Relaxed structures: amorphous Al74Si13Ti13 oxide

A learned potential made each cell by melting and quenching, and DFT then relaxed it at 0 K.

A cell of the glass, with its volume free (Al28O62Si5Ti5), relaxed in r2SCAN+rVV10:
100
Lattice="10.6368 0 0 0 10.6368 0 0 0 10.6368" pbc="T T T"
Ti 3.511 3.3 0.136
O 1.873 7.664 0.111
O 2.086 2.021 0.192
O 4.576 1.621 0.267
Al 6.163 2.379 0.308
O 3.234 5.214 0.344
O 1.647 10.273 0.341
O 7.921 3.955 0.441
Si 0.839 8.846 0.431
Al 4.988 5.714 0.464
Si 5.047 8.867 0.55
O 6.389 9.715 0.525
Al 3.211 0.531 0.58
Ti 9.191 5.322 0.669
Al 1.743 6.042 0.745
O 5.308 3.888 0.855
O 7.393 1.54 1.256
O 10.313 1.155 1.36
O 8.694 6.701 1.73
O 0.302 8.538 1.928
Al 7.098 10.55 1.86
Al 8.349 2.93 1.993
O 9.819 4.083 2.004
O 4.538 8.769 2.088
O 5.121 5.962 2.238
O 3.264 0.488 2.341
O 1.453 5.588 2.396
O 8.425 9.551 2.379
Ti 9.364 8.129 2.648
O 3.719 3.317 2.794
Al 5.238 4.234 2.8
O 6.937 3.536 2.897
Si 10.506 1.342 2.968
Al 0.674 4.179 2.964
O 1.192 2.393 3.161
O 6.06 0.084 3.338
Al 2.964 1.901 3.382
O 9.158 2.102 3.404
Al 4.293 10.2 3.475
Ti 4.655 7.397 3.603
O 0.296 0.096 3.965
O 6.199 7.301 4.441
O 3.911 8.812 4.45
O 9.88 8.296 4.524
Al 7.085 3.429 4.627
O 3.557 6.137 4.558
O 3.714 0.955 4.718
O 5.534 4.296 4.706
O 0.707 4.519 4.732
Al 6.922 0.275 4.901
O 8.567 10.594 4.927
Si 9.954 9.924 5.004
O 8.502 4.328 5.169
Al 1.987 5.687 5.228
O 6.877 1.942 5.507
Al 10.099 3.814 5.812
Al 4.576 5.256 5.77
O 6.353 9.55 5.873
O 1.222 7.048 6.041
Al 6.575 7.737 6.139
O 8.285 7.067 6.334
Al 10.078 7.597 6.278
O 10.255 2.194 6.407
O 2.99 4.697 6.445
Al 3.647 0.996 6.496
Al 8.214 5.329 6.637
O 10.284 9.51 6.575
O 5.593 6.26 6.802
O 2.005 1.18 6.944
O 4.745 2.243 7.067
O 9.944 5.093 7.071
Ti 6.454 2.281 7.481
O 7.291 4.139 7.495
O 4.285 10.284 7.533
Si 0.691 1.831 7.569
Al 6.036 9.92 7.558
Al 1.831 7.349 7.767
O 6.998 0.639 7.922
O 6.309 8.276 8.029
Al 2.392 4.256 8.06
O 10.457 7.525 8.071
O 3.63 7.521 8.172
O 1.754 9.122 8.218
O 1.019 3.216 8.319
Al 0.028 9.457 8.381
O 1.592 5.754 8.46
Al 5.304 6.904 8.544
Al 3.421 9.232 8.631
Al 10.409 5.784 8.726
O 0.143 0.773 8.779
O 3.626 3.574 9.067
O 6.585 2.764 9.324
Al 7.275 4.42 9.315
O 8.72 5.531 9.368
O 5.878 5.498 9.499
O 10.246 9.192 10.078
O 3.964 9.748 10.257
Al 0.612 1.023 10.543
O 0.235 5.531 10.533
O 5.033 7.436 10.466

A cell of the glass, with its volume free (Al28O62Si5Ti5), relaxed in r2SCAN+rVV10:
100
Lattice="10.3622 0 0 0 10.3622 0 0 0 10.3622" pbc="T T T"
Al 4.488 4.241 0.222
Al 6.768 6.16 0.204
O 3.415 0.546 0.333
O 6.477 0.088 0.387
O 9.173 0.677 0.365
O 3.347 3.031 0.72
O 8.548 6.057 0.71
Si 0.241 0.134 0.799
O 6.109 4.538 0.996
Al 7.229 3.165 1.05
Al 4.128 7.083 1.208
O 1.021 1.549 1.27
Al 0.039 3.077 1.312
O 2.814 8.301 1.296
Al 2.788 1.649 1.595
O 5.849 7.168 1.552
O 8.752 3.044 2.018
Al 6.701 0.262 2.119
O 0.427 6.87 2.059
O 0.265 9.597 2.136
O 6.497 2.031 2.206
Al 8.982 6.894 2.205
O 1.024 3.939 2.418
Al 1.385 8.313 2.36
O 3.641 6.037 2.617
O 7.996 8.214 2.781
O 5.578 9.575 2.946
Al 0.567 5.388 3.136
O 3.323 0.978 3.154
O 8.079 0.469 3.301
Al 6.267 7.737 3.265
Al 7.898 2.24 3.36
O 9.16 5.578 3.369
O 4.607 3.414 3.498
Al 4.909 5.118 3.536
O 6.512 5.858 3.611
O 2.327 8.428 3.861
Ti 3.93 9.515 3.935
Al 3.079 6.761 4.244
O 4.637 7.819 4.253
Ti 4.118 2.095 4.527
O 1.389 6.077 4.537
Ti 8.552 9.315 4.488
Al 7.901 5.284 4.617
O 7.725 3.426 4.657
O 9.924 8.264 4.778
O 4.07 5.515 5.073
O 7.027 8.296 5.08
O 5.828 1.668 5.247
O 4.056 0.024 5.501
Al 0.12 6.802 5.61
O 8.869 0.303 5.782
O 3.027 2.797 5.803
O 9.138 5.707 5.85
O 6.728 5.944 6.114
O 0.879 1.452 6.218
Al 6.935 2.809 6.156
Si 6.514 7.626 6.555
Al 4.776 5.342 6.66
Ti 5.458 0.463 6.83
Si 10.043 0.583 6.893
Si 1.908 2.487 6.945
O 5.614 3.803 6.883
O 0.945 6.968 7.128
O 6.108 9.194 7.19
O 8.091 3.688 7.331
O 0.973 3.809 7.394
Al 8.096 5.567 7.394
O 5.112 7.057 7.35
O 7.983 7.501 7.443
O 6.815 1.572 7.515
O 0.15 9.555 7.478
O 3.279 5.514 7.724
Al 1.512 5.477 7.977
O 9.555 1.649 8.117
O 2.531 1.951 8.304
Al 9.702 3.52 8.318
O 9.548 5.342 8.369
Al 0.859 8.29 8.431
O 4.743 0.466 8.537
Al 6.528 3.538 8.502
Al 3.85 6.98 8.677
O 2.613 8.285 8.657
O 7.965 9.821 8.721
O 6.868 5.296 8.914
Si 8.336 8.264 8.864
Al 8.267 1.1 9.276
O 4.994 3.139 9.305
O 9.753 7.77 9.408
Ti 5.932 9.474 9.399
Al 3.816 1.815 9.455
O 1.351 6.001 9.641
O 7.541 2.646 9.775
O 7.044 7.823 9.755
O 4.571 8.41 9.923
Al 10.024 5.736 10.007
O 1.112 9.716 10.027
O 10.111 3.773 10.102
Al 2.877 9.296 10.14
O 4.201 5.949 10.178

A cell of the glass, with its volume free (Al28O62Si5Ti5), relaxed in r2SCAN+rVV10:
100
Lattice="10.3466 0 0 0 10.3466 0 0 0 10.3466" pbc="T T T"
Al 2.956 3.473 0.222
O 1.649 4.981 0.204
O 3.995 1.947 0.288
O 6.162 7.093 0.334
O 10.341 0.053 0.36
Al 3.819 0.159 0.501
O 6.641 1.967 0.714
Si 1.992 6.441 0.837
O 4.454 4.766 0.943
O 7.301 9.3 0.868
Al 8.262 2.837 1.097
O 0.701 7.449 1.062
O 10.104 3.36 1.429
O 2.461 9.658 1.544
Al 6.733 0.48 1.712
Al 7.067 7.732 1.728
O 5.031 10.093 1.705
O 8.546 6.908 1.831
Si 9.854 0.321 1.874
O 8.528 1.232 1.974
O 2.567 3.379 2.095
O 7.593 4.143 2.095
O 2.541 6.087 2.352
Al 0.96 2.817 2.541
Al 3.816 4.626 2.566
Ti 9.972 7.553 2.631
O 0.793 1.023 2.658
O 9.596 9.337 2.742
O 6.076 7.878 3.163
Al 5.021 9.436 3.338
Ti 2.008 9.867 3.346
O 5.306 3.625 3.409
O 6.514 0.211 3.535
Si 6.881 4.091 3.498
O 1.428 8.155 3.681
O 3.637 0.184 3.933
O 0.334 3.295 4.098
O 4.115 5.583 4.071
Al 2.54 6.723 4.087
O 9.618 6.581 4.161
O 3.917 8.093 4.261
O 7.592 2.869 4.425
O 6.902 5.487 4.403
Al 5.466 6.72 4.403
O 3.009 2.772 4.807
Al 6.739 1.24 4.909
Al 4.587 3.495 5.099
Al 1.66 3.778 5.133
Al 9.245 3.031 5.154
O 1.728 5.506 5.164
O 1.603 0.355 5.329
O 9.441 1.343 5.425
O 5.224 1.888 5.462
Al 3.521 1.066 5.598
Ti 8.669 6.242 5.605
O 9.418 4.528 6.031
O 7.684 7.743 5.961
Si 0.197 0.453 6.123
O 5.182 7.185 6.119
Al 3.851 8.356 6.069
O 7.151 0.227 6.292
O 9.856 9.328 6.441
O 4.569 4.453 6.524
O 2.264 7.985 6.514
O 4.286 9.933 6.583
O 1.184 3.354 6.787
O 10.108 6.774 6.868
Al 7.994 9.166 6.986
Ti 0.724 5.213 7.191
Al 0.729 8.188 7.184
O 3.186 1.595 7.331
O 7.892 2.755 7.257
O 7.515 5.598 7.395
Al 6.342 6.874 7.382
O 0.46 0.947 7.714
Al 7.216 1.23 7.768
O 2.402 5.501 7.85
Si 3.948 4.97 7.89
Al 1.732 2.173 8.009
Al 4.151 0.343 8.232
O 6.954 8.281 8.255
O 5.654 1.534 8.444
Ti 8.119 4.132 8.362
O 8.358 0.036 8.458
O 4.997 6.132 8.494
O 10.009 4.84 8.68
O 0.54 8.746 8.848
Al 10.007 10.296 9.012
O 3.989 3.82 9.051
O 2.663 10.271 9.413
O 6.553 4.178 9.549
O 4.963 9.716 9.534
O 1.51 2.732 9.633
Al 5.48 2.632 9.842
O 8.874 3.017 9.771
Al 6.313 8.713 9.824
Al 0.191 3.849 10.112
Al 5.522 5.545 10.131
O 2.841 7.434 10.246
Al 1.77 8.898 10.233

A cell of the glass, with its volume free (Al28O62Si5Ti5), relaxed in r2SCAN+rVV10:
100
Lattice="10.4838 0 0 0 10.4838 0 0 0 10.4838" pbc="T T T"
O 3.714 0.466 0.118
O 3.044 5.797 0.16
Al 5.731 7.963 0.23
O 3.479 3.156 0.653
O 1.668 8.214 0.665
O 5.903 9.375 1.208
O 5.415 6.584 1.297
O 6.155 3.995 1.354
Al 9.944 5.75 1.399
Si 7.129 10.365 1.393
Al 3.162 1.31 1.491
Al 7.749 3.256 1.496
O 9.231 7.59 1.616
O 8.329 5.062 1.686
Al 3.762 6.183 1.763
O 1.444 1.549 1.945
Al 4.629 3.462 1.899
O 7.082 1.41 1.98
O 0.33 4.246 1.973
Al 6.748 5.675 2.113
Si 1.518 7.915 2.222
O 0.865 6.448 2.507
Al 0.133 2.621 2.649
O 8.119 9.818 2.608
O 3.127 7.595 2.651
O 4.205 2.066 2.831
O 3.912 4.802 2.846
O 8.683 2.888 3.019
O 0.73 9.037 3.028
O 3.102 10.353 2.959
Al 1.26 0.201 3.202
O 7.168 7.079 3.233
Al 8.544 8.163 3.161
Al 8.347 1.042 3.385
O 10.125 0.995 3.487
O 6.496 4.792 3.712
Al 0.794 5.018 3.698
O 0.697 3.298 4.218
Ti 3.752 8.815 4.188
Al 3.525 1.305 4.288
O 9.725 5.554 4.423
Ti 8.176 4.435 4.45
Al 3.712 4.493 4.593
Al 6.227 6.4 4.7
O 5.108 7.799 4.675
O 1.84 0.915 4.782
O 2.232 5.452 4.781
O 9.08 8.251 4.923
O 7.898 0.479 4.981
O 4.438 0.03 5.138
O 2.445 8.27 5.229
O 3.65 2.873 5.346
Al 0.627 2.011 5.395
O 4.921 5.303 5.562
O 8.123 3.237 5.684
O 7.643 5.961 5.677
Al 9.312 6.652 5.924
Al 2.061 6.744 6.033
Ti 9.257 9.886 6.011
O 9.828 1.233 6.314
Al 7.812 1.654 6.391
O 6.088 1.472 6.601
O 0.492 6.222 6.623
Si 5 0.345 6.654
O 1.426 2.837 6.771
O 0.192 9.109 6.915
Al 3.198 2.741 7.134
Al 4.648 5.467 7.256
O 3.392 6.783 7.263
O 5.234 9.439 7.395
O 3.753 1.073 7.496
O 8.218 10.067 7.47
O 5.817 6.667 7.798
O 8.941 6.75 7.773
Al 4.606 7.96 7.889
O 3.906 4.124 8.085
O 7.994 2.044 8.191
O 9.611 4.08 8.269
Ti 0.625 2.89 8.431
Al 0.043 5.861 8.442
Si 0.715 8.908 8.428
Al 7.396 6.343 8.484
O 1.263 7.374 8.714
O 2.005 9.795 8.699
O 7.148 4.644 8.828
Ti 8.851 0.453 9.019
O 2.373 2.379 9.013
Si 8.232 3.48 8.975
O 1.327 4.592 9.032
Al 2.973 0.676 9.105
O 10.414 1.348 9.171
O 9.883 9.112 9.421
O 4.266 7.987 9.635
Al 2.903 4.096 9.757
Al 2.57 7.387 9.935
O 7.307 7.51 9.907
O 9.889 6.212 10.139
Al 9.063 7.8 10.359
O 8.514 2.923 10.461
O 7.915 10.422 10.457

A cell of the glass, with its volume free (Al28O62Si5Ti5), relaxed in r2SCAN+rVV10:
100
Lattice="10.404 0 0 0 10.404 0 0 0 10.404" pbc="T T T"
O 9.764 4.663 0.202
O 5.706 7.586 0.276
Al 3.112 9.886 0.284
O 1.696 8.896 0.452
O 8.66 7.631 0.713
O 7.047 9.982 0.788
O 8.641 1.909 0.999
Al 2.61 2.705 1.062
Al 8.653 9.274 1.066
O 0.789 2.654 1.206
O 0.603 6.529 1.152
O 6.059 1.852 1.354
O 4.365 9.609 1.505
Al 0.504 4.607 1.579
Si 1.547 7.764 1.596
O 2.247 4.464 1.655
O 3.057 7.171 1.837
Al 4.821 7.649 1.805
Al 10.141 1.467 1.934
Si 7.403 2.401 2.045
Al 5.016 0.701 2.231
O 7.672 3.955 2.249
O 9.718 10.115 2.233
O 4.921 5.786 2.34
O 3.615 1.852 2.417
Al 3.202 5.463 2.664
O 1.186 8.472 3.06
O 7.82 1.512 3.336
O 10.166 4.965 3.289
O 5.666 7.933 3.387
O 0.244 1.901 3.544
Al 8.46 4.486 3.681
Al 5.73 6.177 3.801
O 5.519 0.267 3.915
O 3.383 4.171 3.922
Al 10.144 9.49 3.869
Al 4.062 2.605 4.008
O 7.436 5.894 4.07
O 2.22 6.231 4.187
O 5.747 2.914 4.289
O 9.371 7.963 4.328
Al 6.652 1.5 4.662
Si 9.676 1.932 4.804
Ti 2.006 8.156 4.836
O 3.603 8.727 4.763
Al 5.332 9.101 4.761
O 8.789 3.28 4.936
O 9.24 0.324 4.978
Ti 0.45 5.625 5.016
O 4.837 5.998 5.298
Ti 8.034 7.238 5.258
O 0.945 9.604 5.297
Al 3.19 5.068 5.389
O 3.483 1.865 5.473
O 6.996 8.813 5.487
O 1.347 4.364 5.912
O 9.283 5.882 5.941
O 1.191 7.008 6.211
O 0.114 1.875 6.27
O 7.023 1.146 6.381
Al 10.309 0.042 6.488
O 7.046 6.446 6.734
O 5.059 9.52 6.716
O 3.967 4.39 6.816
Al 5.616 5.279 6.81
Si 3.638 2.025 7.036
O 6.914 4.025 7.089
Ti 7.037 9.685 7.236
Al 0.645 3.277 7.298
O 8.944 9.442 7.29
Al 8.265 5.224 7.397
O 3.075 0.535 7.644
Al 6.702 2.355 7.709
O 2.812 8.257 7.657
O 2.355 2.765 7.818
Si 3.814 9.478 7.754
O 4.961 2.321 7.876
O 9.677 4.26 7.869
Al 1.552 7.078 7.965
O 0.745 10.248 8.091
O 5.204 5.678 8.593
O 6.725 8.342 8.552
O 2.184 5.61 8.67
O 6.624 0.346 8.81
Al 1.654 1.244 8.806
Ti 3.61 4.526 8.752
Al 9.938 9.178 8.784
O 0.293 2.338 8.924
O 0.062 7.483 8.897
O 7.888 2.467 9.075
O 8.07 5.938 9.1
Al 6.485 6.714 9.295
Al 9.397 3.38 9.438
O 4.276 9.505 9.351
Al 5.994 9.26 9.936
O 9.205 10.164 9.998
Al 7.786 0.944 10.066
O 3.585 3.517 10.171
Al 9.528 6.435 10.216
O 2.498 1.079 10.366

A cell of the glass, with its volume free (Al28O62Si5Ti5), relaxed in r2SCAN+rVV10:
100
Lattice="10.2799 0 0 0 10.2799 0 0 0 10.2799" pbc="T T T"
Al 1.948 0.182 0.05
O 7.504 3.226 0.011
O 1.843 8.722 0.016
O 4.834 2.251 0.168
O 2.395 3.181 0.17
O 0.607 1.248 0.316
O 9.679 7.802 0.399
Si 7.623 9.959 0.415
Si 7.652 4.705 0.607
O 3.471 6.16 0.581
O 6.195 0.381 0.736
Ti 3.731 7.954 0.679
Al 6.445 2.148 0.821
Al 0.684 3.036 0.795
O 6.281 5.477 0.759
O 3.302 0.474 1.244
Al 3.613 2.698 1.328
O 1.012 4.712 1.311
O 5.205 7.624 1.767
O 8.386 9.692 1.828
Al 4.95 5.72 1.89
O 8.361 4.583 2.136
O 4.378 4.064 2.155
Ti 9.544 7.941 2.257
O 2.889 8.512 2.373
O 7.074 2.132 2.453
O 10.204 2.707 2.58
O 0.687 6.805 2.783
O 7.999 7.148 2.831
Si 3.107 10.101 2.79
O 2.741 2.514 2.9
Al 0.318 5.001 2.86
O 1.613 0.24 3.268
Al 6.186 7.736 3.282
O 3.376 5.954 3.412
Ti 8.323 2.773 3.455
O 6 5.893 3.532
Al 2.25 7.292 3.499
Al 1.236 2.009 3.636
Al 3.233 4.121 3.625
Al 8.279 9.997 3.591
Al 7.758 5.471 3.674
O 9.838 9.102 3.692
O 4.247 0.055 3.826
O 6.8 9.23 4.035
O 1.417 4.176 4.208
O 9.467 5.247 4.242
O 8.634 1.213 4.418
O 4.846 7.836 4.512
O 7.363 3.868 4.636
O 1.871 8.184 4.926
Al 0.95 9.737 4.93
Al 4.605 6.096 4.978
O 4.202 4.232 5.081
Al 5.257 9.534 5.086
O 0.905 1.39 5.245
Al 0.16 4.457 5.489
O 5.89 0.751 5.783
O 9.427 3.127 5.922
O 8.018 7.09 5.932
O 9.785 9.725 6.097
Al 9.616 1.327 6.154
O 3.227 6.398 6.177
O 5.773 5.683 6.33
O 2.414 9.987 6.321
Al 7.628 3.381 6.426
Al 2.993 8.235 6.487
Al 8.782 8.474 6.763
O 4.726 8.735 6.847
O 3.19 2.579 6.858
Ti 4.397 3.986 6.93
O 0.609 5.12 7.021
Si 7.157 6.164 6.962
Si 6.701 0.648 7.13
O 7.999 1.66 7.112
O 5.964 3.235 7.174
Ti 2.215 1.176 7.302
O 7.342 9.385 7.264
O 8.155 4.881 7.382
Al 2.133 5.958 7.532
O 0.36 1.301 7.765
O 1.931 7.715 7.856
O 9.486 7.729 8.231
O 6.809 7.021 8.305
Al 5.869 8.689 8.285
O 5.774 0.468 8.439
O 3.255 4.867 8.403
Al 9.806 4.914 8.564
O 2.969 0.688 8.974
Al 9.744 1.629 9.231
O 1.016 5.881 9.279
Al 0.756 7.706 9.269
O 10.037 3.368 9.47
Al 8.267 7.324 9.519
O 4.58 8.894 9.648
O 8.448 0.629 9.716
Al 4.667 0.537 9.803
O 8.606 5.583 9.852
O 7.183 8.62 9.941
Al 2.361 4.945 10.091
